Relaxed point defects in TiSi9N16Ge2 (Pm)

Each is one defect in a periodic cell, named by the atoms that it adds and removes. Nearby atoms may have rearranged, and its site needn't be the most stable one. Unless it was free, the lattice is the bulk crystal's, which may come from another functional.

N in place of one Ge atom (Ge7N65Si36Ti4, charge -3), loosely relaxed in r2SCAN:
112
Lattice="3.8757 5.908 -6.6696 3.8757 -5.908 -6.6696 -11.7281 0 -6.6543" pbc="T T T"
Si -3.667 0.038 -17.342
N -3.756 0.02 -15.611
N -1.004 0.001 -15.548
N 3.743 -0.016 -15.534
N -6.592 1.475 -15.344
Ti -5.536 -2.94 -15.194
N -6.66 -1.419 -15.247
Ti -5.553 0.008 -14.894
Si 2.146 -0.003 -14.877
Ti -5.571 2.96 -14.881
Si -2.343 -2.96 -14.465
Si -2.424 0.004 -14.529
Si 5.112 -0.011 -14.463
Si -2.433 2.975 -14.536
N -2.412 1.491 -13.573
N -2.355 -1.46 -13.546
N -5.268 -2.933 -13.127
N 2.255 -0.006 -13.136
N -5.267 0.023 -13.011
N -5.269 2.966 -12.997
Si -5.315 -4.412 -12.231
Si -5.283 -1.504 -12.172
Si 2.315 -1.488 -12.191
Si 2.318 1.473 -12.19
Si -5.291 4.497 -12.164
Si -5.311 1.494 -12.098
Si -2.292 -4.422 -11.762
Si -2.291 -1.469 -11.809
Si -2.303 1.484 -11.826
Ge 5.476 1.571 -11.759
Si -2.288 4.425 -11.784
Ge 5.495 -1.539 -11.656
N -1.472 0.014 -11.377
N -1.476 -2.934 -11.306
N -1.471 2.941 -11.323
N -6.772 -4.385 -11.211
N -6.683 -1.457 -11.157
N 3.695 -1.484 -11.167
N 6.399 0.056 -11.25
N -6.76 1.497 -11.155
N 3.701 1.478 -11.173
N -6.726 4.475 -11.176
N -3.906 -4.416 -11.126
N -3.878 -1.474 -11.124
N 0.913 -1.48 -11.136
N -3.88 1.479 -11.1
N 0.919 1.473 -11.124
N -3.882 4.439 -11.11
Si -7.589 -2.885 -10.688
N -9.185 3.144 -10.726
Si 0.109 -2.951 -10.604
Si 0.099 -0.006 -10.649
Si 0.109 2.943 -10.593
Si -7.512 3.003 -10.574
N -9.1 -0.27 -10.522
Si -7.45 -0.005 -10.505
Si -4.116 -4.43 -9.414
Si -4.097 -1.491 -9.413
Ge 3.419 -1.481 -9.357
Si -4.072 1.478 -9.387
Ge 3.436 1.467 -9.366
Si -4.096 4.436 -9.4
N -4.888 -2.956 -8.884
N -0.135 -2.972 -8.885
N 2.556 -3.007 -8.916
N -7.651 -2.897 -8.942
N -0.185 -0.043 -8.95
N -7.501 2.953 -8.862
N -0.142 2.952 -8.87
N -4.793 -0.005 -8.836
N 2.522 0.009 -8.822
N -7.435 0.086 -8.805
N 2.53 2.905 -8.751
N -4.822 2.954 -8.848
N -2.535 -4.441 -8.677
N -2.525 -1.515 -8.703
N -2.504 1.473 -8.682
N -2.521 4.438 -8.682
N -10.497 1.465 -8.637
N -10.561 -1.531 -8.504
Ti -9.364 -0.037 -8.545
Si -1.727 -2.97 -8.214
Si -1.756 -0.031 -8.246
Si -1.738 2.956 -8.22
Si 1.237 -2.968 -7.823
Si -6.168 0.02 -7.754
Si 1.126 -0.033 -7.841
Si 1.161 2.915 -7.718
N 1.246 -4.433 -6.914
N -6.201 -1.488 -6.853
N 1.256 -1.48 -6.928
N 1.281 4.414 -6.853
N 0.972 1.389 -6.848
N -6.129 1.495 -6.816
N -1.628 -2.966 -6.471
N -1.697 -0.047 -6.513
N -1.676 2.957 -6.487
N -9.134 0.014 -6.437
Si -1.65 1.442 -5.595
Si -1.579 -1.489 -5.513
N 1.054 1.015 -5.412
Ge 1.516 -1.066 -5.066
N -0.202 1.371 -4.708
N 2.504 -2.83 -4.643
N -5.353 -0.005 -4.626
N -0.212 -1.497 -4.477
N -2.986 1.471 -4.467
N -2.975 -1.491 -4.443
Si -3.765 -0.011 -3.917
Ge -0.361 1.447 -2.859
Ge -0.459 -1.514 -2.661
N -1.321 0.012 -2.202

N in place of one Ge atom (Ge7N65Si36Ti4, charge -5), loosely relaxed in r2SCAN:
112
Lattice="3.8757 5.908 -6.6696 3.8757 -5.908 -6.6696 -11.7281 0 -6.6543" pbc="T T T"
Si -3.654 0.013 -17.244
N -3.796 0.005 -15.546
N -1.054 -0.011 -15.483
N 3.541 0.072 -15.473
N -6.617 -1.52 -15.3
N -6.542 1.524 -15.319
Ti -5.65 -3.188 -14.89
Ti -5.622 -0.042 -14.86
Si 2.027 0.011 -14.809
Ti -5.669 3.124 -14.818
Si 5.001 0.013 -14.561
Si -2.48 -2.974 -14.457
Si -2.481 -0.008 -14.466
Si -2.5 2.969 -14.471
N -2.441 -1.484 -13.504
N -2.457 1.478 -13.513
N 2.254 -0.005 -13.098
N -5.313 -2.943 -12.941
N -5.326 0.005 -12.941
N -5.318 2.959 -12.914
Si 2.351 -1.486 -12.177
Si 2.34 1.471 -12.185
Si -5.296 -4.409 -12.069
Si -5.308 -1.484 -12.07
Si -5.315 1.477 -12.054
Si -5.284 4.429 -12.018
Si -2.296 -1.51 -11.755
Ge 5.486 -1.463 -11.79
Si -2.324 1.474 -11.768
Ge 5.492 1.493 -11.816
Si -2.246 -4.464 -11.717
Si -2.264 4.463 -11.732
N -1.447 -2.957 -11.293
N -1.491 -0.004 -11.332
N -1.497 2.932 -11.315
N 0.899 -1.462 -11.202
N 3.757 -1.446 -11.208
N 6.448 0.016 -11.249
N 0.912 1.467 -11.162
N 3.755 1.473 -11.214
N -6.752 -4.415 -11.08
N -6.741 -1.477 -11.085
N -6.748 1.484 -11.085
N -6.737 4.44 -11.061
N -3.877 -4.412 -11.032
N -3.891 -1.472 -11.042
N -3.9 1.464 -11.033
N -3.867 4.403 -11.007
Si 0.116 -0.009 -10.653
Si 0.119 2.952 -10.661
Si 0.218 -2.973 -10.573
Si -7.546 -2.94 -10.569
Si -7.524 0.002 -10.576
Si -7.526 2.961 -10.561
Ge 3.448 -1.589 -9.39
Ge 3.498 1.562 -9.388
Si -4.167 -4.424 -9.343
Si -4.12 -1.476 -9.328
Si -4.103 1.475 -9.313
Si -4.132 4.411 -9.309
N 2.343 -2.929 -9.193
N 2.618 3.071 -8.999
N -0.195 -2.977 -8.885
N -7.698 -2.928 -8.875
N -7.61 -0.005 -8.882
N -0.13 -0.001 -8.924
N 2.625 0.031 -8.943
N -7.661 2.947 -8.872
N -0.127 3.002 -8.926
N -4.944 -2.938 -8.823
N -4.874 0.002 -8.789
N -4.913 2.934 -8.798
N -2.649 -4.421 -8.565
N -2.543 -1.476 -8.618
N -2.511 1.483 -8.628
N -10.65 -1.356 -8.472
N -2.593 4.402 -8.545
Si -1.75 -2.978 -8.205
Si -1.7 -0.001 -8.187
Si -1.687 2.955 -8.17
Ti -9.399 0.147 -8.077
Si 1.28 -2.951 -7.952
Si 1.29 0.015 -7.916
Si 1.319 3.028 -7.945
Si -6.318 -0.001 -7.784
N 1.374 -4.424 -6.978
N 1.344 -1.466 -6.995
N 1.354 1.524 -7.037
N 1.341 4.468 -6.948
N -6.305 -1.478 -6.82
N -6.295 1.469 -6.814
N -1.574 -2.992 -6.49
N -1.541 0.002 -6.467
N -1.493 2.93 -6.437
N -9.135 -0.009 -6.178
Si -1.547 -1.512 -5.569
Si -1.479 1.46 -5.436
Ge 1.604 -1.449 -5.168
Ge 1.691 1.496 -5.215
N 2.648 0.003 -4.712
N 2.624 2.979 -4.658
N 2.561 -2.928 -4.599
N -3.005 -1.545 -4.628
N -0.135 -1.525 -4.609
N -5.299 -0.015 -4.59
N 0.002 1.445 -4.493
N -2.964 1.474 -4.548
Si -3.481 -0.04 -3.736
N 0.322 0.766 -3.245
Ge -0.41 -1.076 -2.838
N -1.975 -0.207 -2.663
N 1.111 1.374 -2.381

N in place of one Ge atom (Ge7N65Si36Ti4, charge -2, atomic moments summing to 0.7 μB), loosely relaxed in r2SCAN:
112
Lattice="3.8757 5.908 -6.6696 3.8757 -5.908 -6.6696 -11.7281 0 -6.6543" pbc="T T T"
Si -3.655 0.015 -17.341
N -3.746 0.022 -15.612
N -1.004 0.015 -15.555
N 3.734 0.003 -15.536
N -6.63 -1.449 -15.279
N -6.579 1.452 -15.348
Ti -5.522 -2.966 -15.163
Ti -5.537 -0.015 -14.897
Si 2.137 0.018 -14.875
Ti -5.552 2.933 -14.886
Si -2.35 -2.946 -14.479
Si -2.415 0.013 -14.527
Si 5.097 -0.004 -14.467
Si -2.418 2.982 -14.53
N -2.401 1.497 -13.57
N -2.354 -1.452 -13.548
N -5.264 -2.95 -13.128
N 2.25 0.017 -13.131
N -5.26 0.006 -13.015
N -5.268 2.95 -13.006
Si -5.303 -4.434 -12.235
Si -5.275 -1.516 -12.171
Si 2.307 -1.459 -12.185
Si 2.312 1.491 -12.18
Si -5.294 4.48 -12.174
Si -5.304 1.479 -12.103
Si -2.289 -4.411 -11.775
Si -2.284 -1.459 -11.809
Si -2.296 1.492 -11.823
Si -2.291 4.438 -11.794
Ge 5.497 -1.565 -11.659
Ge 5.467 1.504 -11.748
N -1.464 0.023 -11.357
N -1.468 -2.928 -11.308
N -1.469 2.956 -11.328
N -6.758 -4.412 -11.213
N -6.69 -1.483 -11.17
N 3.694 -1.478 -11.166
N 6.406 0.016 -11.244
N -6.758 1.478 -11.17
N 3.697 1.485 -11.157
N -6.732 4.454 -11.189
N -3.901 -4.417 -11.134
N -3.871 -1.476 -11.123
N 0.92 -1.46 -11.11
N -3.876 1.481 -11.104
N 0.924 1.489 -11.104
N -3.886 4.444 -11.122
N -9.206 3.045 -10.814
Si -7.551 -2.924 -10.675
Si 0.106 -2.929 -10.587
N -9.121 -0.249 -10.605
Si 0.103 0.013 -10.621
Si -7.528 2.977 -10.605
Si 0.105 2.958 -10.595
Si -7.46 -0.022 -10.542
Si -4.112 -4.418 -9.42
Si -4.093 -1.478 -9.411
Ge 3.434 -1.487 -9.356
Si -4.08 1.488 -9.393
Si -4.103 4.45 -9.412
Ge 3.444 1.459 -9.346
N 2.565 -3.01 -8.904
N -7.635 -2.906 -8.94
N -4.881 -2.944 -8.886
N -0.129 -2.946 -8.866
N -0.164 -0.015 -8.905
N -7.512 2.968 -8.886
N -4.826 2.966 -8.857
N -0.156 2.968 -8.871
N -4.804 0.006 -8.846
N 2.547 -0.002 -8.78
N -7.457 0.081 -8.837
N -2.534 -4.418 -8.674
N -2.52 -1.491 -8.689
N -10.493 1.445 -8.659
N -2.51 1.488 -8.678
N 2.532 2.892 -8.719
N -2.528 4.463 -8.694
N -10.538 -1.555 -8.545
Ti -9.367 -0.053 -8.547
Si -1.728 -2.951 -8.202
Si -1.754 -0.007 -8.231
Si -1.759 2.982 -8.232
Si 1.243 -2.97 -7.807
Si -6.185 0.029 -7.775
Si 1.156 -0.04 -7.807
Si 1.137 2.95 -7.727
N 1.251 -4.437 -6.904
N -6.21 -1.474 -6.863
N 1.281 -1.484 -6.88
N 1.259 4.429 -6.855
N 0.981 1.42 -6.809
N -6.149 1.504 -6.833
N -1.62 -2.943 -6.457
N -9.139 -0.002 -6.457
N -1.692 -0.014 -6.49
N -1.703 2.994 -6.496
Si -1.706 1.495 -5.613
Si -1.575 -1.47 -5.5
N 0.876 0.987 -5.451
Ge 1.586 -1.285 -5.006
N -0.211 1.492 -4.731
N 2.523 -2.916 -4.608
N -5.348 0.007 -4.641
N -0.197 -1.47 -4.464
N -2.965 -1.476 -4.431
N -2.986 1.49 -4.449
Si -3.773 -0.001 -3.917
Ge -0.37 1.435 -2.832
Ge -0.461 -1.526 -2.644
N -1.326 0.002 -2.203

N in place of one Ge atom (Ge7N65Si36Ti4, charge -4, atomic moments summing to 0.8 μB), loosely relaxed in r2SCAN:
112
Lattice="3.8757 5.908 -6.6696 3.8757 -5.908 -6.6696 -11.7281 0 -6.6543" pbc="T T T"
Si -3.657 0.011 -17.255
N -3.785 -0.001 -15.553
N -1.047 -0.013 -15.497
N 3.547 0.062 -15.47
N -6.592 -1.49 -15.32
N -6.546 1.511 -15.333
Ti -5.641 -3.119 -14.92
Ti -5.594 -0.024 -14.862
Si 2.027 0.007 -14.81
Ti -5.642 3.063 -14.841
Si -2.472 -2.974 -14.469
Si -2.464 -0.011 -14.473
Si 4.991 0.012 -14.536
Si -2.484 2.966 -14.475
N -2.441 -1.489 -13.515
N -2.454 1.475 -13.522
N 2.244 -0.008 -13.093
N -5.327 -2.967 -12.971
N -5.317 -0.004 -12.954
N -5.31 2.961 -12.944
Si 2.345 -1.488 -12.168
Si 2.332 1.47 -12.181
Si -5.292 -4.424 -12.069
Si -5.304 -1.5 -12.083
Si -5.301 1.478 -12.066
Si -5.284 4.447 -12.055
Si -2.294 -1.51 -11.766
Ge 5.473 -1.461 -11.772
Si -2.316 1.472 -11.776
Ge 5.48 1.493 -11.803
Si -2.246 -4.474 -11.733
Si -2.26 4.466 -11.745
N -1.453 -2.964 -11.31
N -1.489 -0.007 -11.336
N -1.495 2.935 -11.323
N 0.901 -1.472 -11.179
N 3.746 -1.447 -11.187
N 6.443 0.018 -11.244
N 3.742 1.479 -11.198
N -6.751 -4.42 -11.09
N -6.74 -1.484 -11.103
N -3.892 -1.487 -11.055
N -6.743 1.484 -11.108
N 0.914 1.466 -11.143
N -6.734 4.445 -11.087
N -3.881 -4.426 -11.046
N -3.895 1.466 -11.044
N -3.875 4.419 -11.035
Si 0.114 2.951 -10.653
Si 0.19 -2.978 -10.582
Si -7.546 -2.946 -10.581
Si -7.516 -0.001 -10.598
Si 0.114 -0.013 -10.642
Si -7.516 2.965 -10.58
Ge 3.439 -1.579 -9.372
Ge 3.48 1.559 -9.381
Si -4.158 -4.426 -9.348
Si -4.116 -1.478 -9.336
Si -4.1 1.473 -9.321
Si -4.128 4.41 -9.328
N 2.398 -2.946 -9.115
N -0.187 -2.978 -8.886
N -7.691 -2.934 -8.88
N -7.627 -0.007 -8.901
N -0.134 -0.001 -8.916
N 2.626 0.032 -8.905
N -7.661 2.951 -8.886
N -0.127 2.997 -8.917
N 2.643 3.077 -8.935
N -4.941 -2.942 -8.837
N -4.886 0 -8.813
N -4.915 2.934 -8.821
N -2.639 -4.419 -8.572
N -2.543 -1.476 -8.617
N -2.516 1.481 -8.622
N -2.591 4.397 -8.554
N -10.58 -1.389 -8.515
Si -1.744 -2.975 -8.199
Si -1.703 -0.002 -8.178
Ti -9.433 0.167 -8.189
Si -1.689 2.951 -8.162
Si 1.279 -2.952 -7.931
Si 1.272 0.012 -7.896
Si 1.305 3.031 -7.922
Si -6.322 -0.002 -7.798
N 1.348 -4.426 -6.956
N 1.315 -1.462 -6.971
N 1.333 1.525 -7.022
N 1.324 4.465 -6.924
N -6.313 -1.477 -6.836
N -6.305 1.467 -6.831
N -1.574 -2.987 -6.479
N -1.539 0 -6.454
N -1.493 2.926 -6.424
N -9.169 0.007 -6.259
Si -1.544 -1.51 -5.553
Si -1.474 1.456 -5.424
Ge 1.595 -1.453 -5.152
Ge 1.7 1.5 -5.216
N 2.633 0.005 -4.679
N 2.556 -2.93 -4.586
N -2.991 -1.546 -4.596
N -0.139 -1.506 -4.572
N -5.294 -0.014 -4.603
N 2.617 2.981 -4.635
N 0.021 1.431 -4.47
N -2.949 1.477 -4.519
Si -3.464 -0.04 -3.72
N 0.317 0.81 -3.194
Ge -0.421 -1.113 -2.799
N -1.951 -0.193 -2.623
N 1.047 1.481 -2.342

Ti in place of one N atom (Ge8N63Si36Ti5, charge +1, atomic moments summing to 3.3 μB), loosely relaxed in r2SCAN:
112
Lattice="3.8757 5.908 -6.6696 3.8757 -5.908 -6.6696 -11.7281 0 -6.6543" pbc="T T T"
Si -3.661 0.005 -17.282
N -3.77 0.007 -15.573
N 3.723 -0.006 -15.57
N -1.02 -0.011 -15.545
N -6.547 -1.41 -15.425
Ti -5.542 2.79 -15.129
Ti -5.58 -2.895 -14.863
Si 2.138 -0.007 -14.871
Ti -5.574 0.158 -14.939
Si -2.423 -2.96 -14.492
Si -2.42 -0.005 -14.5
Si 5.066 -0.001 -14.501
Si -2.387 2.95 -14.496
N -2.42 -1.48 -13.548
N -2.416 1.473 -13.545
Ti -7.805 2.273 -13.296
N 2.289 -0.008 -13.129
N -5.514 2.915 -13.07
N -5.323 -2.961 -12.984
N -5.327 -0.006 -13.024
Si 2.31 -1.492 -12.206
Si 2.329 1.466 -12.164
Si -5.3 -4.448 -12.104
Si -5.297 -1.475 -12.106
Si -5.277 1.461 -12.127
Si -5.33 4.412 -12.138
Si -2.301 -4.439 -11.804
Si -2.296 -1.484 -11.801
Ge 5.442 -1.466 -11.771
Si -2.288 1.468 -11.801
Ge 5.453 1.472 -11.772
Si -2.307 4.424 -11.81
N -1.476 -2.962 -11.348
N -1.468 -0.008 -11.337
N -1.475 2.951 -11.345
N -6.767 -4.438 -11.161
N -6.772 -1.474 -11.172
N 3.709 -1.526 -11.189
N 6.409 -0.001 -11.214
N -6.832 1.484 -11.249
N -3.893 -4.45 -11.096
N -3.89 -1.473 -11.096
N 0.932 -1.488 -11.12
N -3.895 1.486 -11.106
N 0.925 1.473 -11.126
N 3.732 1.474 -11.14
N -6.769 4.433 -11.143
N -3.915 4.391 -11.129
Si -7.504 -2.957 -10.625
Si 0.102 -2.959 -10.619
Si -7.551 -0.019 -10.624
Si 0.124 -0.003 -10.613
Si 0.111 2.941 -10.638
Si -7.524 2.975 -10.567
Si -4.098 -4.442 -9.375
Si -4.091 -1.482 -9.374
Ge 3.454 -1.483 -9.382
Si -4.1 1.472 -9.375
Si -4.114 4.418 -9.394
Ge 3.734 1.423 -9.276
N -4.869 -2.96 -8.864
N -0.144 -2.957 -8.895
N -7.585 -2.946 -8.916
N -7.621 0.019 -8.925
N -4.885 -0.004 -8.873
N -0.121 0.003 -8.88
N -7.661 2.947 -8.89
N -4.909 2.942 -8.882
N -0.115 2.937 -8.903
N 2.599 -2.959 -8.79
N 2.606 0.015 -8.847
N -10.389 1.496 -8.772
N -2.533 -4.441 -8.653
N -10.424 -1.526 -8.721
N -2.522 -1.484 -8.654
N -2.52 1.469 -8.678
N -2.535 4.42 -8.674
N 2.753 2.913 -8.605
Ti -9.419 -0.035 -8.251
Si -1.73 -2.966 -8.198
Si -1.718 -0.008 -8.21
Si -1.721 2.947 -8.222
Si 1.2 -2.954 -7.824
Si -6.289 -0.003 -7.835
Si 1.25 -0.007 -7.83
Si 1.216 2.947 -7.821
N 1.261 -4.432 -6.918
N -6.293 -1.482 -6.884
N 1.281 -1.483 -6.903
N -6.296 1.47 -6.879
N 1.404 1.472 -6.881
N 1.239 4.433 -6.921
N -1.586 -2.968 -6.459
N -1.601 -0.006 -6.47
N -1.596 2.938 -6.482
N -9.209 -0.012 -6.35
Si -1.57 -1.486 -5.534
Si -1.598 1.467 -5.534
Ge 1.568 -1.498 -5.074
Ge 1.52 1.451 -5.019
N 2.639 2.94 -4.766
N -5.357 -0.012 -4.681
N 2.534 -0.014 -4.568
N -0.181 -1.485 -4.506
N -2.967 1.468 -4.454
N -0.211 1.465 -4.491
N 2.513 -2.973 -4.445
N -2.943 -1.487 -4.441
Si -3.778 -0.01 -3.952
Ge -0.41 -1.492 -2.7
Ge -0.418 1.468 -2.672
N -1.28 -0.016 -2.12

Ti in place of one N atom (Ge8N63Si36Ti5, charge +3, atomic moments summing to 1.7 μB), loosely relaxed in r2SCAN:
112
Lattice="3.8757 5.908 -6.6696 3.8757 -5.908 -6.6696 -11.7281 0 -6.6543" pbc="T T T"
Si -3.632 0.006 -17.328
N -3.713 -0.004 -15.611
N -0.998 -0.004 -15.584
N 3.716 -0.004 -15.555
N -6.47 -1.45 -15.483
Ti -5.487 0.094 -15.039
Ti -5.488 2.861 -15.04
Ti -5.535 -2.942 -14.938
Si 2.127 0 -14.855
Si -2.398 -2.955 -14.529
Si -2.364 -0.002 -14.519
Si 5.027 -0.005 -14.46
Si -2.364 2.957 -14.519
N -2.409 -1.478 -13.582
N -2.401 1.477 -13.571
N -5.332 -2.965 -13.054
N -5.399 0.015 -13.107
N 2.275 -0.004 -13.109
N -5.399 2.935 -13.107
Si -5.303 -1.478 -12.165
Si 2.304 -1.482 -12.172
Si -5.236 1.476 -12.182
Si 2.305 1.476 -12.163
Si -5.303 4.43 -12.166
Si -5.282 -4.432 -12.127
Si -2.286 -4.431 -11.834
Si -2.287 -1.477 -11.834
Si -2.264 1.477 -11.823
Ge 5.441 1.477 -11.769
Si -2.287 4.43 -11.834
Ge 5.427 -1.461 -11.741
N -1.473 -2.949 -11.371
N -1.456 -0.004 -11.355
N -1.456 2.957 -11.355
N -6.84 1.478 -11.348
N -6.763 -4.431 -11.199
N -6.759 -1.485 -11.205
N -3.898 -1.454 -11.158
N -6.758 4.439 -11.206
N -3.898 4.405 -11.158
N -3.881 -4.432 -11.128
N 0.945 -1.479 -11.065
N 3.692 -1.494 -11.109
N 6.39 0.012 -11.14
N -3.882 1.476 -11.14
N 0.94 1.477 -11.078
N 3.712 1.475 -11.125
Si -7.508 -2.96 -10.658
Si 0.083 -2.949 -10.605
Si -7.503 -0.034 -10.646
Si 0.118 0.004 -10.61
Si -7.503 2.989 -10.645
Si 0.118 2.95 -10.609
Si -4.082 -4.431 -9.404
Si -4.092 -1.473 -9.423
Si -4.088 1.477 -9.404
Si -4.092 4.426 -9.423
Ge 3.478 -1.457 -9.284
Ge 3.768 1.478 -9.292
N -7.635 0.015 -8.959
N -7.635 2.941 -8.958
N -4.873 -2.951 -8.913
N -7.589 -2.949 -8.94
N -0.16 -2.949 -8.885
N -4.901 0.005 -8.932
N -0.108 0.021 -8.869
N -4.9 2.948 -8.931
N -0.107 2.934 -8.868
N -10.345 -1.501 -8.813
N -2.531 -1.473 -8.677
N -2.52 1.476 -8.677
N -2.53 4.426 -8.677
N -2.538 -4.431 -8.645
N 2.634 -2.925 -8.647
N 2.796 0.069 -8.461
N 2.797 2.888 -8.46
Ti -9.411 -0.008 -8.268
Si -1.748 -2.955 -8.186
Si -1.728 -0.005 -8.205
Si -1.728 2.958 -8.206
Si -6.274 0.001 -7.86
Si 1.152 -2.948 -7.79
Si 1.191 0 -7.756
Si 1.192 2.954 -7.755
N 1.205 -4.43 -6.893
N -6.284 -1.475 -6.913
N 1.178 -1.484 -6.869
N -6.294 1.477 -6.916
N 1.176 4.439 -6.87
N 1.349 1.477 -6.756
N -1.613 -0.002 -6.462
Ti 3.438 1.48 -6.513
N -1.611 2.954 -6.462
N -1.6 -2.952 -6.44
N -9.208 0.009 -6.384
Si -1.573 -1.474 -5.503
Si -1.659 1.476 -5.539
Ge 1.552 -1.493 -5.07
N 2.647 0.043 -4.821
N 2.647 2.911 -4.821
N -5.35 -0.005 -4.701
Ge 1.435 1.477 -4.679
N 2.513 -2.967 -4.468
N -2.931 -1.476 -4.395
N -0.184 -1.465 -4.44
N -2.992 1.477 -4.427
N -0.332 1.475 -4.439
Si -3.793 -0.005 -3.935
Ge -0.397 -1.496 -2.615
Ge -0.499 1.477 -2.622
N 1.381 1.479 -2.423
N -1.242 -0.028 -1.976

Ti in place of one N atom (Ge8N63Si36Ti5, charge +5), loosely relaxed in r2SCAN:
112
Lattice="3.8757 5.908 -6.6696 3.8757 -5.908 -6.6696 -11.7281 0 -6.6543" pbc="T T T"
Si -3.631 0.007 -17.321
N -3.748 0.009 -15.594
N -1.019 -0.004 -15.595
N 3.718 -0.002 -15.551
N -6.445 -1.496 -15.523
Ti -5.53 0.017 -15.08
Ti -5.527 2.938 -15.082
Ti -5.506 -2.975 -14.935
Si 2.125 0.001 -14.853
Si -2.382 -2.956 -14.525
Si -2.368 -0.001 -14.511
Si 5.02 -0.002 -14.452
Si -2.366 2.957 -14.51
N -2.419 -1.479 -13.587
N -2.416 1.478 -13.572
N -5.34 -2.974 -13.062
N -5.433 0.011 -13.146
N 2.286 -0.002 -13.102
N -5.433 2.94 -13.147
Si -5.3 -1.485 -12.172
Si 2.298 -1.484 -12.175
Si -5.225 1.476 -12.213
Si 2.298 1.476 -12.163
Si -5.301 4.437 -12.173
Si -5.279 -4.432 -12.115
Si -2.284 -4.431 -11.833
Si -2.284 -1.476 -11.836
Si -2.261 1.477 -11.824
Ge 5.454 1.478 -11.764
Si -2.285 4.43 -11.835
Ge 5.424 -1.462 -11.744
N -1.471 -2.948 -11.374
N -1.452 -0.003 -11.359
N -6.839 1.477 -11.372
N -1.452 2.957 -11.359
N -6.768 -4.431 -11.191
N -6.754 -1.492 -11.207
N -3.902 -1.45 -11.168
N -3.89 1.476 -11.159
N -6.755 4.447 -11.207
N -3.902 4.401 -11.167
N -3.88 -4.432 -11.125
N 3.694 -1.496 -11.101
N 6.376 0.006 -11.103
N 0.955 1.477 -11.058
N 3.724 1.476 -11.105
N 0.956 -1.479 -11.05
Si -7.505 -2.96 -10.651
Si -7.477 -0.038 -10.65
Si -7.477 2.993 -10.65
Si 0.082 -2.949 -10.604
Si 0.119 0.003 -10.611
Si 0.119 2.951 -10.61
Si -4.088 -4.432 -9.4
Si -4.096 -1.474 -9.427
Si -4.089 1.476 -9.416
Si -4.096 4.427 -9.427
Ge 3.472 -1.472 -9.284
Ge 3.725 1.477 -9.294
N -7.632 0.016 -8.965
N -7.631 2.941 -8.965
N -7.622 -2.958 -8.925
N -4.894 -2.95 -8.925
N -0.157 -2.951 -8.882
N -10.32 -1.459 -8.853
N -4.906 0.007 -8.947
N -0.1 0.022 -8.864
N -4.905 2.947 -8.946
N -0.101 2.934 -8.864
N -2.534 -1.476 -8.679
N -2.52 1.476 -8.687
N -2.534 4.429 -8.679
N -2.545 -4.431 -8.637
N 2.654 -2.929 -8.608
N 2.835 0.067 -8.4
N 2.835 2.888 -8.398
Ti -9.382 0.021 -8.265
Si -1.751 -2.956 -8.184
Si -1.734 -0.006 -8.209
Si -1.734 2.959 -8.209
Si -6.258 0.003 -7.856
Si 1.145 -2.952 -7.783
Si 1.179 -0.006 -7.744
Si 1.178 2.961 -7.744
N 1.202 -4.43 -6.878
N -6.294 -1.473 -6.916
N 1.18 -1.485 -6.864
N -6.298 1.477 -6.918
N 1.178 4.439 -6.864
N 1.368 1.477 -6.743
N -1.603 -0.003 -6.465
Ti 3.396 1.481 -6.478
N -1.602 2.955 -6.465
N -1.589 -2.954 -6.433
N -9.215 0.017 -6.392
Si -1.578 -1.472 -5.505
Si -1.669 1.476 -5.549
Ge 1.549 -1.492 -5.074
N 2.68 0.061 -4.873
N 2.681 2.893 -4.874
N -5.348 -0.006 -4.704
Ge 1.435 1.477 -4.59
N 2.501 -2.959 -4.43
N -2.919 -1.476 -4.38
N -0.181 -1.461 -4.432
N -2.985 1.477 -4.419
N -0.338 1.475 -4.443
Si -3.794 -0.005 -3.934
Ge -0.403 -1.481 -2.614
Ge -0.512 1.475 -2.627
N 1.398 1.477 -2.486
N -1.222 -0.026 -1.937
